Relaxed surfaces of Mn2NiTiO6 (R-3)

Miller indices refer to the conventional cell with roughly a = 5.0 Å, c = 27.9 Å. A slab's termination, or an adsorbate's site, needn't be the most stable one. Unless it was free, the lattice is the bulk crystal's, which may come from another functional.

A (0001) slab with OH added as an adsorbate (1 H, 8 Mn, 4 Ni, 25 O and 4 Ti atoms, net moment 1 μB), relaxed in r2SCAN+U with the first 11 atoms held:
42
Lattice="5.0242 0 0 -2.5121 4.3511 0 0 0 32.5302" pbc="T T F"
Mn -0.007 2.895 6.577
O 3.463 0.198 6.986
O 0.947 1.237 6.985
O 3.103 2.899 6.982
Mn 2.506 4.345 7.972
Ti 2.508 1.447 8.162
O 1.531 0.054 9.146
O 4.199 1.299 9.146
O 1.788 2.987 9.149
Ni -0.005 2.898 10.095
Ni 2.507 4.348 10.637
O 0.804 1.607 11.564
O -1.526 2.845 11.565
O 0.709 4.244 11.561
Ti 2.506 1.447 12.437
Mn -0.005 2.9 12.798
O 1.885 0.042 13.739
O 4.04 1.613 13.737
O 1.601 2.696 13.737
Mn 5.02 0 14.617
Mn 2.506 1.454 15.414
O 0.619 1.411 16.295
O -1.613 3.108 16.297
O 0.974 4.194 16.297
Mn -0.005 2.906 17.237
Ti 5.019 0.007 17.594
O -0.716 1.565 18.471
O 1.511 2.963 18.468
O -0.814 4.193 18.469
Ni 2.507 1.456 19.376
Ni -0.007 2.906 19.955
O 3.343 0.183 20.865
O 0.975 1.361 20.86
O 3.195 2.819 20.874
Ti 5.022 0.001 21.882
Mn 2.497 1.447 22.03
O 1.612 0.127 22.996
O 4.105 1.33 23.004
O 1.725 2.889 22.976
Mn -0.036 2.887 23.754
O -0.859 2.895 25.337
H 3.443 2.269 25.454

A (0001) slab with OH added as an adsorbate (1 H, 8 Mn, 4 Ni, 25 O and 4 Ti atoms, net moment 1 μB), relaxed in r2SCAN+U with the first 11 atoms held:
42
Lattice="5.0242 0 0 -2.5121 4.3511 0 0 0 32.5302" pbc="T T F"
Mn -0.007 2.895 6.577
O 3.463 0.198 6.986
O 0.947 1.237 6.985
O 3.103 2.899 6.982
Mn 2.506 4.345 7.972
Ti 2.508 1.447 8.162
O 1.531 0.054 9.146
O 4.199 1.299 9.146
O 1.788 2.987 9.149
Ni -0.005 2.898 10.095
Ni 2.507 4.348 10.637
O 0.803 1.606 11.564
O -1.526 2.844 11.565
O 0.709 4.244 11.561
Ti 2.506 1.448 12.436
Mn -0.006 2.9 12.798
O 1.885 0.042 13.739
O 4.039 1.613 13.736
O 1.601 2.696 13.737
Mn 5.019 0.001 14.616
Mn 2.505 1.452 15.414
O 0.618 1.41 16.294
O -1.614 3.107 16.296
O 0.973 4.193 16.297
Mn -0.006 2.905 17.236
Ti 5.018 0.006 17.594
O -0.717 1.564 18.47
O 1.51 2.963 18.468
O -0.815 4.192 18.467
Ni 2.505 1.455 19.374
Ni -0.008 2.906 19.954
O 3.341 0.184 20.862
O 0.973 1.36 20.857
O 3.193 2.819 20.873
Ti 2.507 4.349 21.879
Mn 2.493 1.446 22.027
O 1.609 0.125 22.992
O 4.101 1.329 23.006
O 1.716 2.888 22.97
Mn -0.039 2.878 23.752
O -0.861 2.907 25.338
H 3.554 2.183 25.518

A (0001) slab with O added as an adsorbate (8 Mn, 4 Ni, 25 O and 4 Ti atoms, net moment 4 μB), relaxed in r2SCAN+U with the first 11 atoms held:
41
Lattice="5.0242 0 0 -2.5121 4.3511 0 0 0 32.5302" pbc="T T F"
Mn -0.007 2.895 6.577
O 3.463 0.198 6.986
O 0.947 1.237 6.985
O 3.103 2.899 6.982
Mn 2.506 4.345 7.972
Ti 2.508 1.447 8.162
O 1.531 0.054 9.146
O 4.199 1.299 9.146
O 1.788 2.987 9.149
Ni -0.005 2.898 10.095
Ni 2.507 4.348 10.637
O 0.803 1.607 11.564
O -1.526 2.844 11.565
O 0.709 4.244 11.561
Ti 2.506 1.447 12.437
Mn -0.006 2.9 12.798
O 1.883 0.043 13.738
O 4.038 1.614 13.736
O 1.6 2.696 13.737
Mn 5.018 0.002 14.616
Mn 2.501 1.457 15.416
O 0.613 1.415 16.295
O -1.619 3.117 16.292
O 0.969 4.196 16.296
Mn -0.014 2.91 17.233
Ti 5.01 0.012 17.594
O -0.741 1.569 18.46
O 1.507 2.964 18.471
O -0.817 4.199 18.467
Ni 2.495 1.454 19.404
Ni -0.013 2.903 19.937
O 0.91 1.32 20.777
O 3.384 0.167 20.896
O 3.207 2.818 20.884
Ti 0.057 0.033 21.755
Mn 2.581 1.445 22.132
O 1.733 2.923 23.038
O -0.775 4.297 23.01
O -0.606 1.463 23.075
Mn 0.101 2.914 23.751
O 0.097 2.948 25.298

A (0001) slab with O added as an adsorbate (8 Mn, 4 Ni, 25 O and 4 Ti atoms), relaxed in r2SCAN+U with the first 11 atoms held:
41
Lattice="5.0242 0 0 -2.5121 4.3511 0 0 0 32.5302" pbc="T T F"
Mn -0.007 2.895 6.577
O 3.463 0.198 6.986
O 0.947 1.237 6.985
O 3.103 2.899 6.982
Mn 2.506 4.345 7.972
Ti 2.508 1.447 8.162
O 1.531 0.054 9.146
O 4.199 1.299 9.146
O 1.788 2.987 9.149
Ni -0.005 2.898 10.095
Ni 2.507 4.348 10.637
O 0.803 1.606 11.564
O -1.526 2.844 11.565
O 0.709 4.244 11.561
Ti 2.506 1.448 12.436
Mn -0.006 2.9 12.798
O 1.884 0.042 13.739
O 4.039 1.612 13.736
O 1.601 2.695 13.737
Mn 5.019 0 14.617
Mn 2.507 1.45 15.413
O 0.619 1.408 16.293
O -1.613 3.104 16.295
O 0.974 4.191 16.296
Mn -0.005 2.903 17.235
Ti 5.021 0.004 17.593
O -0.717 1.559 18.472
O 1.512 2.96 18.467
O -0.814 4.193 18.466
Ni 2.5 1.458 19.383
Ni 0 2.895 19.949
O 3.335 0.177 20.858
O 1.005 1.377 20.892
O 3.222 2.845 20.857
Ti 4.937 0.029 21.837
Mn 2.551 1.526 22.051
O 1.637 0.163 23.012
O 4.131 1.326 23.005
O 1.886 2.927 23.019
Mn 0.106 2.792 23.941
O 1.661 0.145 24.458

A (0001) slab with O added as an adsorbate (8 Mn, 4 Ni, 25 O and 4 Ti atoms, net moment 2 μB), relaxed in r2SCAN+U with the first 11 atoms held:
41
Lattice="5.0242 0 0 -2.5121 4.3511 0 0 0 32.5302" pbc="T T F"
Mn -0.007 2.895 6.577
O 3.463 0.198 6.986
O 0.947 1.237 6.985
O 3.103 2.899 6.982
Mn 2.506 4.345 7.972
Ti 2.508 1.447 8.162
O 1.531 0.054 9.146
O 4.199 1.299 9.146
O 1.788 2.987 9.149
Ni -0.005 2.898 10.095
Ni 2.507 4.348 10.637
O 0.803 1.607 11.564
O -1.526 2.845 11.565
O 0.709 4.245 11.561
Ti 2.505 1.448 12.436
Mn -0.007 2.901 12.798
O 1.883 0.044 13.739
O 4.038 1.615 13.736
O 1.6 2.697 13.737
Mn 5.017 0.003 14.616
Mn 2.504 1.456 15.414
O 0.616 1.415 16.294
O -1.617 3.111 16.296
O 0.97 4.198 16.297
Mn -0.009 2.909 17.236
Ti 5.016 0.011 17.593
O -0.719 1.568 18.471
O 1.506 2.968 18.467
O -0.817 4.196 18.468
Ni 2.501 1.461 19.372
Ni -0.008 2.911 19.956
O 3.346 0.193 20.862
O 0.982 1.37 20.862
O 3.18 2.833 20.855
Ti 4.997 0.004 21.878
Mn 2.493 1.477 22.027
O 1.633 0.09 22.979
O 4.127 1.417 22.976
O 1.767 2.915 22.968
Mn -0.05 2.925 23.757
O 0.371 2.919 25.288

A (0001) slab with O2H added as an adsorbate (1 H, 8 Mn, 4 Ni, 26 O and 4 Ti atoms, net moment 1 μB), relaxed in r2SCAN+U with the first 11 atoms held:
43
Lattice="5.0242 0 0 -2.5121 4.3511 0 0 0 32.5302" pbc="T T F"
Mn -0.007 2.895 6.577
O 3.463 0.198 6.986
O 0.947 1.237 6.985
O 3.103 2.899 6.982
Mn 2.506 4.345 7.972
Ti 2.508 1.447 8.162
O 1.531 0.054 9.146
O 4.199 1.299 9.146
O 1.788 2.987 9.149
Ni -0.005 2.898 10.095
Ni 2.507 4.348 10.637
O 0.804 1.607 11.565
O -1.525 2.845 11.565
O 0.71 4.246 11.561
Ti 2.506 1.449 12.438
Mn -0.005 2.902 12.799
O 1.886 0.044 13.74
O 4.041 1.615 13.738
O 1.603 2.699 13.737
Mn 5.021 0.003 14.62
Mn 2.512 1.461 15.416
O 0.624 1.419 16.296
O -1.606 3.115 16.3
O 0.981 4.201 16.299
Mn 0.002 2.913 17.239
Ti 0.003 0.015 17.597
O -0.709 1.573 18.473
O 1.517 2.971 18.47
O -0.807 4.202 18.472
Ni 2.514 1.467 19.378
Ni 0.001 2.912 19.958
O 3.364 0.186 20.857
O 0.988 1.374 20.875
O 3.202 2.821 20.872
Ti 0.005 0.031 21.88
Mn 2.533 1.456 22.032
O 1.665 0.08 22.977
O 4.107 1.329 23.008
O 1.807 2.901 23.005
Mn 0.07 2.951 23.778
O 0.487 2.119 25.387
H 3.612 1.951 25.596
O -0.797 2.705 25.66

A (0001) slab with O2H added as an adsorbate (1 H, 8 Mn, 4 Ni, 26 O and 4 Ti atoms, net moment 1 μB), relaxed in r2SCAN+U with the first 11 atoms held:
43
Lattice="5.0242 0 0 -2.5121 4.3511 0 0 0 32.5302" pbc="T T F"
Mn -0.007 2.895 6.577
O 3.463 0.198 6.986
O 0.947 1.237 6.985
O 3.103 2.899 6.982
Mn 2.506 4.345 7.972
Ti 2.508 1.447 8.162
O 1.531 0.054 9.146
O 4.199 1.299 9.146
O 1.788 2.987 9.149
Ni -0.005 2.898 10.095
Ni 2.507 4.348 10.637
O 0.804 1.609 11.566
O -1.523 2.848 11.566
O 0.711 4.247 11.562
Ti 2.507 1.451 12.437
Mn -0.003 2.906 12.802
O 1.888 0.049 13.741
O 4.041 1.619 13.74
O 1.605 2.704 13.738
Mn 0 0.011 14.627
Mn 2.517 1.471 15.417
O 0.632 1.432 16.306
O -1.603 3.127 16.309
O 0.986 4.216 16.307
Mn 0.008 2.927 17.246
Ti 0.01 0.028 17.607
O -0.702 1.587 18.481
O 1.523 2.985 18.479
O -0.801 4.217 18.481
Ni 2.521 1.485 19.391
Ni 0.002 2.928 19.966
O 3.366 0.204 20.871
O 0.991 1.393 20.887
O 3.203 2.84 20.886
Ti 0.008 0.049 21.892
Mn 2.534 1.475 22.046
O 1.669 0.096 22.989
O 4.117 1.351 23.02
O 1.809 2.921 23.021
Mn 0.069 2.972 23.802
O 0.517 2.181 25.423
H 3.651 2.036 25.713
O -0.749 2.785 25.722

A (0001) slab with O2H added as an adsorbate (1 H, 8 Mn, 4 Ni, 26 O and 4 Ti atoms, net moment 1 μB), relaxed in r2SCAN+U with the first 11 atoms held:
43
Lattice="5.0242 0 0 -2.5121 4.3511 0 0 0 32.5302" pbc="T T F"
Mn -0.007 2.895 6.577
O 3.463 0.198 6.986
O 0.947 1.237 6.985
O 3.103 2.899 6.982
Mn 2.506 4.345 7.972
Ti 2.508 1.447 8.162
O 1.531 0.054 9.146
O 4.199 1.299 9.146
O 1.788 2.987 9.149
Ni -0.005 2.898 10.095
Ni 2.507 4.348 10.637
O 0.803 1.607 11.564
O -1.526 2.844 11.565
O 0.709 4.244 11.561
Ti 2.506 1.448 12.436
Mn -0.006 2.9 12.798
O 1.884 0.043 13.739
O 4.039 1.613 13.736
O 1.601 2.696 13.736
Mn 5.019 0.001 14.616
Mn 2.506 1.452 15.413
O 0.618 1.41 16.292
O -1.613 3.106 16.295
O 0.972 4.193 16.295
Mn -0.005 2.904 17.235
Ti 5.019 0.004 17.592
O -0.717 1.561 18.47
O 1.512 2.961 18.466
O -0.815 4.196 18.468
Ni 2.508 1.457 19.385
Ni -0.007 2.906 19.944
O 3.342 0.152 20.873
O 0.982 1.395 20.882
O 3.209 2.809 20.87
Ti 0.026 0.021 21.847
Mn 2.534 1.435 22.051
O 1.597 0.163 23
O 4.1 1.261 23.004
O 1.935 2.89 23.117
Mn 0 2.886 23.708
H 2.523 3.04 24.45
O -0.904 3.002 25.548
O 2.811 3.164 25.467

A (0001) slab with O2H added as an adsorbate (1 H, 8 Mn, 4 Ni, 26 O and 4 Ti atoms, net moment 1 μB), relaxed in r2SCAN+U with the first 11 atoms held:
43
Lattice="5.0242 0 0 -2.5121 4.3511 0 0 0 32.5302" pbc="T T F"
Mn -0.007 2.895 6.577
O 3.463 0.198 6.986
O 0.947 1.237 6.985
O 3.103 2.899 6.982
Mn 2.506 4.345 7.972
Ti 2.508 1.447 8.162
O 1.531 0.054 9.146
O 4.199 1.299 9.146
O 1.788 2.987 9.149
Ni -0.005 2.898 10.095
Ni 2.507 4.348 10.637
O 0.803 1.607 11.563
O -1.527 2.845 11.565
O 0.709 4.244 11.561
Ti 2.506 1.447 12.436
Mn -0.007 2.9 12.798
O 1.882 0.042 13.738
O 4.038 1.612 13.736
O 1.6 2.697 13.737
Mn 5.017 0.001 14.617
Mn 2.503 1.453 15.414
O 0.613 1.411 16.293
O -1.616 3.109 16.294
O 0.97 4.193 16.295
Mn -0.009 2.905 17.235
Ti 5.014 0.007 17.593
O -0.72 1.563 18.471
O 1.507 2.961 18.465
O -0.819 4.193 18.469
Ni 2.501 1.455 19.375
Ni -0.003 2.907 19.954
O 3.351 0.184 20.866
O 0.985 1.373 20.871
O 3.188 2.825 20.851
Ti 2.492 4.337 21.866
Mn 2.496 1.472 22.036
O 1.635 0.091 22.979
O 4.121 1.392 22.992
O 1.807 2.908 22.991
Mn -0.08 2.893 23.788
O 0.176 2.23 25.514
O 0.502 3.628 25.656
H -0.305 4.013 26.043

A (0001) slab with O2H added as an adsorbate (1 H, 8 Mn, 4 Ni, 26 O and 4 Ti atoms, net moment 1 μB), relaxed in r2SCAN+U with the first 11 atoms held:
43
Lattice="5.0242 0 0 -2.5121 4.3511 0 0 0 32.5302" pbc="T T F"
Mn -0.007 2.895 6.577
O 3.463 0.198 6.986
O 0.947 1.237 6.985
O 3.103 2.899 6.982
Mn 2.506 4.345 7.972
Ti 2.508 1.447 8.162
O 1.531 0.054 9.146
O 4.199 1.299 9.146
O 1.788 2.987 9.149
Ni -0.005 2.898 10.095
Ni 2.507 4.348 10.637
O 0.803 1.606 11.563
O -1.526 2.843 11.565
O 0.709 4.243 11.561
Ti 2.505 1.446 12.436
Mn -0.006 2.898 12.798
O 1.883 0.04 13.739
O 4.038 1.611 13.735
O 1.6 2.693 13.737
Mn 2.506 4.349 14.617
Mn 2.504 1.447 15.413
O 0.616 1.404 16.293
O -1.615 3.101 16.296
O 0.971 4.187 16.297
Mn -0.008 2.898 17.235
Ti 2.505 4.349 17.594
O -0.719 1.555 18.471
O 1.507 2.954 18.466
O -0.816 4.185 18.468
Ni 2.502 1.448 19.374
Ni -0.007 2.896 19.954
O 3.346 0.167 20.869
O 0.985 1.362 20.87
O 3.185 2.822 20.852
Ti 2.483 4.344 21.877
Mn 2.501 1.469 22.029
O 1.612 0.116 23.007
O 4.127 1.405 22.972
O 1.825 2.898 23.004
Mn -0.073 2.939 23.777
O 0.457 3.694 25.385
H 1.599 2.166 25.487
O 0.641 2.291 25.62

A (0001) slab (8 Mn, 4 Ni, 24 O and 4 Ti atoms), relaxed in r2SCAN+U with the first 11 atoms held:
40
Lattice="5.0242 0 0 -2.5121 4.3511 0 0 0 32.5302" pbc="T T F"
Mn -0.007 2.895 6.577
O 3.463 0.198 6.986
O 0.947 1.237 6.985
O 3.103 2.899 6.982
Mn 2.506 4.345 7.972
Ti 2.508 1.447 8.162
O 1.531 0.054 9.146
O 4.199 1.299 9.146
O 1.788 2.987 9.149
Ni -0.005 2.898 10.095
Ni 2.507 4.348 10.637
O 0.804 1.606 11.563
O -1.526 2.844 11.565
O 0.709 4.245 11.561
Ti 2.506 1.448 12.436
Mn -0.006 2.9 12.799
O 1.884 0.043 13.739
O 4.039 1.613 13.736
O 1.601 2.696 13.736
Mn 5.019 0.001 14.617
Mn 2.506 1.453 15.415
O 0.616 1.412 16.292
O -1.611 3.109 16.294
O 0.974 4.191 16.294
Mn -0.005 2.905 17.233
Ti 5.019 0.006 17.595
O -0.721 1.561 18.469
O 1.514 2.961 18.466
O -0.814 4.199 18.466
Ni 2.506 1.458 19.395
Ni -0.007 2.907 19.936
O 3.325 0.154 20.886
O 0.969 1.4 20.884
O 3.224 2.819 20.882
Ti 5.016 0.009 21.87
Mn 2.506 1.461 22.059
O 1.552 0.219 23.046
O 4.061 1.257 23.045
O 1.909 2.908 23.049
Mn -0.005 2.913 23.455
